Relaxed structures from a DFT study of the reaction SiCl2(g) + H* → SiHCl2* (insertion in a surface bond) at a surface C atom at a step's edge on H-covered 4H-SiC(0001) with bilayer steps

They can include metastable forms and reference structures, such as a clean host or a free molecule. Learned potentials proposed many of the starting structures, and made any amorphous part.

A slab (C80Cl2H64Si81), relaxed in r2SCAN+rVV10 with the first 96 atoms held:
227
Lattice="12.2996 0 0 0 21.3035 0 0 0 22.5" pbc="T T F"
H 0 1.775 6
H 3.075 1.775 6
H 6.15 1.775 6
H 9.225 1.775 6
H 1.537 4.438 6
H 4.612 4.438 6
H 7.687 4.438 6
H 10.762 4.438 6
H 0 7.101 6
H 3.075 7.101 6
H 6.15 7.101 6
H 9.225 7.101 6
H 1.537 9.764 6
H 4.612 9.764 6
H 7.687 9.764 6
H 10.762 9.764 6
H 0 12.427 6
H 3.075 12.427 6
H 6.15 12.427 6
H 9.225 12.427 6
H 1.537 15.09 6
H 4.612 15.09 6
H 7.687 15.09 6
H 10.762 15.09 6
H 0 17.753 6
H 3.075 17.753 6
H 6.15 17.753 6
H 9.225 17.753 6
H 1.537 20.416 6
H 4.612 20.416 6
H 7.687 20.416 6
H 10.762 20.416 6
C 0 1.775 7.08
C 3.075 1.775 7.08
C 6.15 1.775 7.08
C 9.225 1.775 7.08
C 1.537 4.438 7.08
C 4.612 4.438 7.08
C 7.687 4.438 7.08
C 10.762 4.438 7.08
C 0 7.101 7.08
C 3.075 7.101 7.08
C 6.15 7.101 7.08
C 9.225 7.101 7.08
C 1.537 9.764 7.08
C 4.612 9.764 7.08
C 7.687 9.764 7.08
C 10.762 9.764 7.08
C 0 12.427 7.08
C 3.075 12.427 7.08
C 6.15 12.427 7.08
C 9.225 12.427 7.08
C 1.537 15.09 7.08
C 4.612 15.09 7.08
C 7.687 15.09 7.08
C 10.762 15.09 7.08
C 0 17.753 7.08
C 3.075 17.753 7.08
C 6.15 17.753 7.08
C 9.225 17.753 7.08
C 1.537 20.416 7.08
C 4.612 20.416 7.08
C 7.687 20.416 7.08
C 10.762 20.416 7.08
Si 0 0 7.707
Si 3.075 0 7.707
Si 6.15 0 7.707
Si 9.225 0 7.707
Si 1.537 2.663 7.707
Si 4.612 2.663 7.707
Si 7.687 2.663 7.707
Si 10.762 2.663 7.707
Si 0 5.326 7.707
Si 3.075 5.326 7.707
Si 6.15 5.326 7.707
Si 9.225 5.326 7.707
Si 1.537 7.989 7.707
Si 4.612 7.989 7.707
Si 7.687 7.989 7.707
Si 10.762 7.989 7.707
Si 0 10.652 7.707
Si 3.075 10.652 7.707
Si 6.15 10.652 7.707
Si 9.225 10.652 7.707
Si 1.537 13.315 7.707
Si 4.612 13.315 7.707
Si 7.687 13.315 7.707
Si 10.762 13.315 7.707
Si 0 15.978 7.707
Si 3.075 15.978 7.707
Si 6.15 15.978 7.707
Si 9.225 15.978 7.707
Si 1.537 18.641 7.707
Si 4.612 18.641 7.707
Si 7.687 18.641 7.707
Si 10.762 18.641 7.707
C 0 0.006 9.546
C 3.075 0.006 9.546
C 6.15 0.006 9.546
C 9.225 0.006 9.546
C 1.538 2.65 9.578
C 4.612 2.65 9.578
C 7.687 2.65 9.578
C 10.762 2.65 9.578
C 0 5.298 9.601
C 3.075 5.298 9.6
C 6.15 5.297 9.6
C 9.225 5.297 9.601
C 1.538 7.969 9.602
C 4.613 7.968 9.601
C 7.687 7.968 9.6
C 10.762 7.969 9.602
C 0 10.645 9.608
C 3.075 10.644 9.607
C 6.15 10.645 9.614
C 9.225 10.644 9.607
C 1.537 13.321 9.594
C 4.612 13.321 9.598
C 7.688 13.321 9.599
C 10.762 13.321 9.595
C 0 15.994 9.6
C 3.074 15.995 9.598
C 6.15 15.994 9.601
C 9.226 15.995 9.598
C 1.537 18.677 9.649
C 4.612 18.677 9.65
C 7.687 18.677 9.649
C 10.762 18.677 9.649
Si 0 1.757 10.172
Si 3.075 1.757 10.172
Si 6.15 1.757 10.172
Si 9.225 1.757 10.172
Si 1.537 4.401 10.23
Si 4.612 4.401 10.23
Si 7.687 4.401 10.23
Si 10.762 4.401 10.23
Si 0 7.067 10.234
Si 3.075 7.067 10.234
Si 6.15 7.066 10.235
Si 9.225 7.066 10.234
Si 1.537 9.744 10.245
Si 4.61 9.742 10.245
Si 7.69 9.741 10.244
Si 10.763 9.744 10.245
Si 0 12.428 10.207
Si 3.071 12.425 10.208
Si 6.15 12.429 10.189
Si 9.227 12.426 10.209
Si 1.537 15.1 10.215
Si 4.609 15.104 10.211
Si 7.69 15.104 10.211
Si 10.763 15.1 10.214
Si 0 17.772 10.245
Si 3.074 17.773 10.244
Si 6.15 17.773 10.245
Si 9.225 17.773 10.244
Si 1.537 20.498 10.258
Si 4.612 20.498 10.258
Si 7.687 20.498 10.258
Si 10.762 20.498 10.258
H 0 12.464 11.699
H 3.073 12.461 11.697
H 6.15 12.493 11.713
H 9.222 12.462 11.7
H 1.541 15.092 11.705
H 4.601 15.095 11.702
H 7.7 15.097 11.701
H 10.76 15.093 11.705
H 0 17.735 11.736
H 3.075 17.733 11.736
H 6.15 17.734 11.737
H 9.225 17.733 11.736
C 0 1.589 12.048
C 3.075 1.589 12.048
C 6.15 1.588 12.048
C 9.225 1.589 12.048
C 1.537 4.295 12.117
C 4.612 4.295 12.117
C 7.687 4.295 12.117
C 10.763 4.295 12.117
C 0 6.994 12.121
C 3.075 6.993 12.121
C 6.15 6.993 12.121
C 9.225 6.993 12.121
C 1.539 9.638 12.12
C 4.613 9.633 12.114
C 7.688 9.632 12.112
C 10.762 9.638 12.12
Si 1.537 0.521 12.347
Si 4.612 0.521 12.347
Si 7.687 0.521 12.347
Si 10.762 0.521 12.347
H 4.607 10.645 12.543
H 7.693 10.644 12.538
H 1.542 10.652 12.544
H 10.759 10.652 12.545
Si 0 3.365 12.719
Si 3.075 3.365 12.719
Si 6.15 3.365 12.719
Si 9.225 3.365 12.719
Si 1.538 6.088 12.735
Si 4.613 6.087 12.735
Si 7.687 6.087 12.734
Si 10.762 6.088 12.734
Si 0 8.773 12.752
Si 3.077 8.772 12.752
Si 6.151 8.773 12.751
Si 9.223 8.772 12.75
H 1.538 21.202 13.697
H 4.612 21.202 13.698
H 7.688 21.201 13.698
H 10.762 21.202 13.698
Si 6.135 13.542 13.899
H 0 3.352 14.209
H 3.075 3.352 14.209
H 6.15 3.352 14.209
H 9.225 3.352 14.209
H 1.538 6.094 14.226
H 4.612 6.094 14.226
H 7.688 6.094 14.225
H 10.762 6.094 14.225
H 0 8.774 14.241
H 3.079 8.775 14.241
H 6.152 8.777 14.24
H 9.22 8.776 14.24
Cl 4.437 12.458 14.496
Cl 7.661 12.279 14.6

A slab (C80Cl2H64Si81), relaxed in r2SCAN+rVV10 with the first 96 atoms held:
227
Lattice="12.2996 0 0 0 21.3035 0 0 0 22.5" pbc="T T F"
H 0 1.775 6
H 3.075 1.775 6
H 6.15 1.775 6
H 9.225 1.775 6
H 1.537 4.438 6
H 4.612 4.438 6
H 7.687 4.438 6
H 10.762 4.438 6
H 0 7.101 6
H 3.075 7.101 6
H 6.15 7.101 6
H 9.225 7.101 6
H 1.537 9.764 6
H 4.612 9.764 6
H 7.687 9.764 6
H 10.762 9.764 6
H 0 12.427 6
H 3.075 12.427 6
H 6.15 12.427 6
H 9.225 12.427 6
H 1.537 15.09 6
H 4.612 15.09 6
H 7.687 15.09 6
H 10.762 15.09 6
H 0 17.753 6
H 3.075 17.753 6
H 6.15 17.753 6
H 9.225 17.753 6
H 1.537 20.416 6
H 4.612 20.416 6
H 7.687 20.416 6
H 10.762 20.416 6
C 0 1.775 7.08
C 3.075 1.775 7.08
C 6.15 1.775 7.08
C 9.225 1.775 7.08
C 1.537 4.438 7.08
C 4.612 4.438 7.08
C 7.687 4.438 7.08
C 10.762 4.438 7.08
C 0 7.101 7.08
C 3.075 7.101 7.08
C 6.15 7.101 7.08
C 9.225 7.101 7.08
C 1.537 9.764 7.08
C 4.612 9.764 7.08
C 7.687 9.764 7.08
C 10.762 9.764 7.08
C 0 12.427 7.08
C 3.075 12.427 7.08
C 6.15 12.427 7.08
C 9.225 12.427 7.08
C 1.537 15.09 7.08
C 4.612 15.09 7.08
C 7.687 15.09 7.08
C 10.762 15.09 7.08
C 0 17.753 7.08
C 3.075 17.753 7.08
C 6.15 17.753 7.08
C 9.225 17.753 7.08
C 1.537 20.416 7.08
C 4.612 20.416 7.08
C 7.687 20.416 7.08
C 10.762 20.416 7.08
Si 0 0 7.707
Si 3.075 0 7.707
Si 6.15 0 7.707
Si 9.225 0 7.707
Si 1.537 2.663 7.707
Si 4.612 2.663 7.707
Si 7.687 2.663 7.707
Si 10.762 2.663 7.707
Si 0 5.326 7.707
Si 3.075 5.326 7.707
Si 6.15 5.326 7.707
Si 9.225 5.326 7.707
Si 1.537 7.989 7.707
Si 4.612 7.989 7.707
Si 7.687 7.989 7.707
Si 10.762 7.989 7.707
Si 0 10.652 7.707
Si 3.075 10.652 7.707
Si 6.15 10.652 7.707
Si 9.225 10.652 7.707
Si 1.537 13.315 7.707
Si 4.612 13.315 7.707
Si 7.687 13.315 7.707
Si 10.762 13.315 7.707
Si 0 15.978 7.707
Si 3.075 15.978 7.707
Si 6.15 15.978 7.707
Si 9.225 15.978 7.707
Si 1.537 18.641 7.707
Si 4.612 18.641 7.707
Si 7.687 18.641 7.707
Si 10.762 18.641 7.707
C 0 0.007 9.546
C 3.075 0.007 9.546
C 6.15 0.007 9.546
C 9.225 0.007 9.546
C 1.537 2.65 9.578
C 4.612 2.65 9.579
C 7.687 2.65 9.578
C 10.762 2.65 9.579
C 0 5.298 9.601
C 3.075 5.297 9.601
C 6.15 5.297 9.601
C 9.225 5.298 9.601
C 1.537 7.969 9.603
C 4.612 7.968 9.601
C 7.687 7.969 9.603
C 10.762 7.969 9.603
C 0 10.644 9.609
C 3.075 10.644 9.607
C 6.15 10.644 9.607
C 9.225 10.644 9.609
C 1.538 13.32 9.595
C 4.612 13.321 9.594
C 7.687 13.32 9.595
C 10.762 13.32 9.596
C 0 15.994 9.6
C 3.075 15.995 9.6
C 6.15 15.994 9.6
C 9.225 15.994 9.6
C 1.538 18.677 9.65
C 4.612 18.677 9.65
C 7.687 18.677 9.65
C 10.762 18.677 9.65
Si 0 1.757 10.172
Si 3.075 1.757 10.172
Si 6.15 1.757 10.172
Si 9.225 1.757 10.172
Si 1.537 4.401 10.23
Si 4.612 4.401 10.23
Si 7.688 4.401 10.23
Si 10.762 4.401 10.23
Si 0 7.067 10.234
Si 3.075 7.066 10.232
Si 6.15 7.067 10.232
Si 9.225 7.067 10.234
Si 1.538 9.745 10.244
Si 4.612 9.744 10.237
Si 7.687 9.745 10.243
Si 10.762 9.745 10.245
Si 0.001 12.429 10.207
Si 3.076 12.429 10.208
Si 6.149 12.429 10.208
Si 9.224 12.429 10.207
Si 1.538 15.1 10.215
Si 4.613 15.1 10.215
Si 7.687 15.1 10.215
Si 10.762 15.1 10.214
Si 0 17.771 10.245
Si 3.075 17.771 10.245
Si 6.15 17.771 10.245
Si 9.225 17.772 10.245
Si 1.538 20.497 10.257
Si 4.612 20.497 10.257
Si 7.687 20.497 10.257
Si 10.762 20.497 10.257
H 0.002 12.463 11.699
H 3.076 12.46 11.698
H 6.149 12.46 11.698
H 9.223 12.463 11.699
H 1.537 15.092 11.705
H 4.613 15.091 11.706
H 7.687 15.092 11.705
H 10.762 15.093 11.705
H 0 17.735 11.737
H 3.075 17.736 11.737
H 6.15 17.736 11.736
H 9.224 17.736 11.736
C 0 1.589 12.048
C 3.075 1.589 12.048
C 6.15 1.589 12.048
C 9.225 1.59 12.048
C 1.538 4.296 12.117
C 4.612 4.296 12.118
C 7.687 4.296 12.118
C 10.762 4.296 12.118
C 0 6.995 12.122
C 3.076 6.994 12.12
C 6.149 6.995 12.121
C 9.225 6.995 12.122
C 1.538 9.638 12.121
C 4.612 9.64 12.113
C 7.688 9.638 12.12
C 10.762 9.638 12.121
Si 1.537 0.521 12.347
Si 4.612 0.521 12.347
Si 7.687 0.521 12.347
Si 10.762 0.521 12.347
H 1.543 10.653 12.543
H 4.612 10.664 12.514
H 7.684 10.653 12.543
H 10.762 10.653 12.543
Si 0 3.365 12.719
Si 3.075 3.365 12.719
Si 6.15 3.365 12.719
Si 9.225 3.365 12.719
Si 1.537 6.088 12.734
Si 4.612 6.087 12.734
Si 7.688 6.088 12.734
Si 10.762 6.088 12.735
Si 3.075 8.772 12.741
Si 6.149 8.773 12.74
Si 0 8.773 12.752
Si 9.225 8.772 12.752
H 1.537 21.204 13.699
H 4.612 21.204 13.699
H 7.687 21.205 13.699
H 10.763 21.203 13.698
H 0 3.353 14.21
H 3.075 3.353 14.21
H 6.15 3.353 14.21
H 9.224 3.353 14.21
H 1.54 6.097 14.226
H 4.612 6.098 14.225
H 7.685 6.097 14.226
H 10.762 6.095 14.226
H 0.002 8.774 14.243
H 3.095 8.768 14.236
H 6.129 8.772 14.236
H 9.222 8.774 14.243
Cl 3.036 11.976 14.814
Cl 6.247 11.981 14.816
Si 4.643 10.93 15.66

A slab (C80Cl2H64Si81), relaxed in r2SCAN+rVV10 with the first 96 atoms held:
227
Lattice="12.2996 0 0 0 21.3035 0 0 0 22.5" pbc="T T F"
H 0 1.775 6
H 3.075 1.775 6
H 6.15 1.775 6
H 9.225 1.775 6
H 1.537 4.438 6
H 4.612 4.438 6
H 7.687 4.438 6
H 10.762 4.438 6
H 0 7.101 6
H 3.075 7.101 6
H 6.15 7.101 6
H 9.225 7.101 6
H 1.537 9.764 6
H 4.612 9.764 6
H 7.687 9.764 6
H 10.762 9.764 6
H 0 12.427 6
H 3.075 12.427 6
H 6.15 12.427 6
H 9.225 12.427 6
H 1.537 15.09 6
H 4.612 15.09 6
H 7.687 15.09 6
H 10.762 15.09 6
H 0 17.753 6
H 3.075 17.753 6
H 6.15 17.753 6
H 9.225 17.753 6
H 1.537 20.416 6
H 4.612 20.416 6
H 7.687 20.416 6
H 10.762 20.416 6
C 0 1.775 7.08
C 3.075 1.775 7.08
C 6.15 1.775 7.08
C 9.225 1.775 7.08
C 1.537 4.438 7.08
C 4.612 4.438 7.08
C 7.687 4.438 7.08
C 10.762 4.438 7.08
C 0 7.101 7.08
C 3.075 7.101 7.08
C 6.15 7.101 7.08
C 9.225 7.101 7.08
C 1.537 9.764 7.08
C 4.612 9.764 7.08
C 7.687 9.764 7.08
C 10.762 9.764 7.08
C 0 12.427 7.08
C 3.075 12.427 7.08
C 6.15 12.427 7.08
C 9.225 12.427 7.08
C 1.537 15.09 7.08
C 4.612 15.09 7.08
C 7.687 15.09 7.08
C 10.762 15.09 7.08
C 0 17.753 7.08
C 3.075 17.753 7.08
C 6.15 17.753 7.08
C 9.225 17.753 7.08
C 1.537 20.416 7.08
C 4.612 20.416 7.08
C 7.687 20.416 7.08
C 10.762 20.416 7.08
Si 0 0 7.707
Si 3.075 0 7.707
Si 6.15 0 7.707
Si 9.225 0 7.707
Si 1.537 2.663 7.707
Si 4.612 2.663 7.707
Si 7.687 2.663 7.707
Si 10.762 2.663 7.707
Si 0 5.326 7.707
Si 3.075 5.326 7.707
Si 6.15 5.326 7.707
Si 9.225 5.326 7.707
Si 1.537 7.989 7.707
Si 4.612 7.989 7.707
Si 7.687 7.989 7.707
Si 10.762 7.989 7.707
Si 0 10.652 7.707
Si 3.075 10.652 7.707
Si 6.15 10.652 7.707
Si 9.225 10.652 7.707
Si 1.537 13.315 7.707
Si 4.612 13.315 7.707
Si 7.687 13.315 7.707
Si 10.762 13.315 7.707
Si 0 15.978 7.707
Si 3.075 15.978 7.707
Si 6.15 15.978 7.707
Si 9.225 15.978 7.707
Si 1.537 18.641 7.707
Si 4.612 18.641 7.707
Si 7.687 18.641 7.707
Si 10.762 18.641 7.707
C 0 0.007 9.546
C 3.075 0.007 9.546
C 6.15 0.006 9.546
C 9.225 0.007 9.546
C 1.537 2.65 9.578
C 4.612 2.65 9.578
C 7.687 2.65 9.578
C 10.762 2.65 9.578
C 0 5.298 9.601
C 3.075 5.298 9.601
C 6.15 5.298 9.601
C 9.225 5.298 9.601
C 1.538 7.969 9.602
C 4.612 7.968 9.601
C 7.687 7.969 9.603
C 10.762 7.969 9.603
C 0 10.645 9.608
C 3.075 10.646 9.613
C 6.15 10.643 9.606
C 9.225 10.645 9.609
C 1.538 13.321 9.597
C 4.615 13.321 9.596
C 7.688 13.321 9.594
C 10.763 13.32 9.596
C -0.001 15.995 9.598
C 3.075 15.994 9.6
C 6.15 15.994 9.601
C 9.225 15.994 9.6
C 1.538 18.677 9.65
C 4.612 18.677 9.65
C 7.687 18.677 9.65
C 10.762 18.677 9.65
Si 0 1.757 10.172
Si 3.075 1.757 10.172
Si 6.15 1.757 10.172
Si 9.225 1.757 10.172
Si 1.537 4.401 10.23
Si 4.612 4.401 10.23
Si 7.687 4.401 10.23
Si 10.762 4.401 10.23
Si 0 7.067 10.234
Si 3.075 7.067 10.235
Si 6.15 7.066 10.234
Si 9.224 7.067 10.234
Si 1.535 9.743 10.245
Si 4.615 9.742 10.244
Si 7.687 9.744 10.245
Si 10.761 9.744 10.245
Si -0.001 12.427 10.208
Si 3.078 12.431 10.19
Si 6.154 12.426 10.206
Si 9.225 12.428 10.207
Si 1.536 15.104 10.212
Si 4.613 15.102 10.216
Si 7.687 15.1 10.215
Si 10.762 15.101 10.215
Si 0 17.772 10.245
Si 3.075 17.772 10.246
Si 6.15 17.772 10.246
Si 9.225 17.772 10.245
Si 1.537 20.497 10.258
Si 4.612 20.497 10.258
Si 7.687 20.497 10.258
Si 10.762 20.497 10.258
H 0.007 12.462 11.701
H 3.077 12.485 11.713
H 6.156 12.458 11.694
H 9.224 12.464 11.698
H 1.528 15.093 11.698
H 4.611 15.088 11.706
H 7.686 15.09 11.706
H 10.765 15.094 11.705
H 0.001 17.732 11.736
H 3.074 17.732 11.738
H 6.149 17.735 11.737
H 9.225 17.735 11.737
C 0 1.589 12.048
C 3.075 1.589 12.048
C 6.15 1.589 12.048
C 9.225 1.588 12.048
C 1.537 4.295 12.117
C 4.612 4.295 12.117
C 7.687 4.295 12.117
C 10.762 4.295 12.117
C -0.001 6.993 12.121
C 3.074 6.994 12.122
C 6.15 6.993 12.121
C 9.224 6.994 12.121
C 1.535 9.635 12.116
C 4.612 9.634 12.114
C 7.685 9.638 12.12
C 10.761 9.637 12.12
Si 1.537 0.521 12.348
Si 4.612 0.521 12.348
Si 7.687 0.52 12.348
Si 10.762 0.521 12.347
H 1.534 10.647 12.546
H 4.629 10.647 12.539
H 7.681 10.652 12.545
H 10.762 10.651 12.543
Si 0 3.365 12.719
Si 3.075 3.365 12.719
Si 6.15 3.365 12.719
Si 9.224 3.365 12.719
Si 1.537 6.087 12.735
Si 4.612 6.087 12.735
Si 7.687 6.087 12.734
Si 10.761 6.087 12.734
Si 3.074 8.773 12.75
Si -0.001 8.77 12.75
Si 6.148 8.771 12.751
Si 9.223 8.772 12.751
H 1.537 21.203 13.698
H 4.612 21.203 13.699
H 7.687 21.203 13.699
H 10.762 21.203 13.698
Si 2.957 12.728 14.141
H 0 3.352 14.209
H 3.075 3.352 14.209
H 6.15 3.352 14.209
H 9.224 3.352 14.209
H 1.537 6.095 14.226
H 4.612 6.094 14.226
H 7.687 6.094 14.226
H 10.762 6.095 14.226
H 0.002 8.775 14.24
H 3.075 8.782 14.24
H 6.145 8.774 14.241
H 9.224 8.774 14.241
Cl 5.027 12.607 14.444
Cl 2.649 14.769 14.393
